Relaxed structures: P4/mmm TiAl(101) on Fm-3m Ag(111)

2 cells of TiAl(101) on 4 of Ag(111), with [1-1-1] along [10-1]; the film is strained by +2.9% and +1.3% in the plane and −0.7% along its normal. The learned potential PET-MAD placed the film on the substrate, for up to three pairs of terminations. DFT then relaxed up to 6 Å on each side of the interface, with the rest of the substrate held and the rest of the film rigid, and the same atoms of each slab alone.

The interface (20 Ag, 10 Al and 10 Ti atoms), relaxed in r2SCAN+rVV10:
40
Lattice="5.7737 0 0 -2.8869 5.0002 0 0 0 34.56" pbc="T T F"
Ag 0.001 1.666 6.838
Ag 2.888 1.666 6.838
Ag -1.442 4.166 6.838
Ag 1.445 4.166 6.838
Ag 1.445 2.496 9.197
Ag 4.332 2.496 9.197
Ag 0.001 4.996 9.197
Ag 2.888 4.996 9.197
Ag 1.443 0.833 11.547
Ag 4.33 0.833 11.547
Ag 0 3.334 11.547
Ag 2.887 3.334 11.547
Ag 0.006 1.662 13.884
Ag 2.886 1.659 13.903
Ag -1.438 4.163 13.883
Ag 1.442 4.158 13.904
Ag 4.329 2.482 16.24
Ag 2.886 4.982 16.241
Ag 1.447 2.482 16.292
Ag 0.004 4.983 16.291
Al 1.453 0.827 18.512
Al 0.01 3.328 18.512
Ti 4.356 0.838 18.599
Ti 2.912 3.338 18.599
Ti -0.006 1.649 20.807
Al 2.873 1.649 20.82
Ti -1.45 4.149 20.807
Al 1.43 4.149 20.82
Ti 1.362 2.446 23.108
Al 4.248 2.448 23.11
Ti -0.081 4.946 23.108
Al 2.805 4.948 23.11
Al 1.322 0.759 25.397
Ti 4.211 0.759 25.377
Al -0.121 3.259 25.397
Ti 2.768 3.26 25.377
Ti -0.167 1.565 27.619
Ti -1.611 4.066 27.619
Al 2.705 1.556 27.739
Al 1.261 4.056 27.739

The strained slab of P4/mmm TiAl(101) alone (10 Al and 10 Ti atoms), relaxed in r2SCAN+rVV10:
20
Lattice="5.7737 0 0 -2.8869 5.0002 0 0 0 22.4" pbc="T T F"
Al 1.52 0.86 6.582
Al 0.076 3.36 6.581
Ti 4.388 0.851 6.689
Ti 2.945 3.35 6.689
Ti -0.005 1.649 8.909
Al 2.878 1.647 8.902
Ti -1.448 4.149 8.909
Al 1.435 4.147 8.901
Ti 1.379 2.452 11.196
Al 4.265 2.454 11.199
Ti -0.064 4.952 11.196
Al 2.822 4.955 11.199
Al 1.339 0.766 13.486
Ti 4.228 0.766 13.466
Al -0.104 3.266 13.486
Ti 2.785 3.266 13.466
Ti -0.15 1.572 15.707
Ti -1.594 4.072 15.707
Al 2.722 1.562 15.827
Al 1.278 4.063 15.827
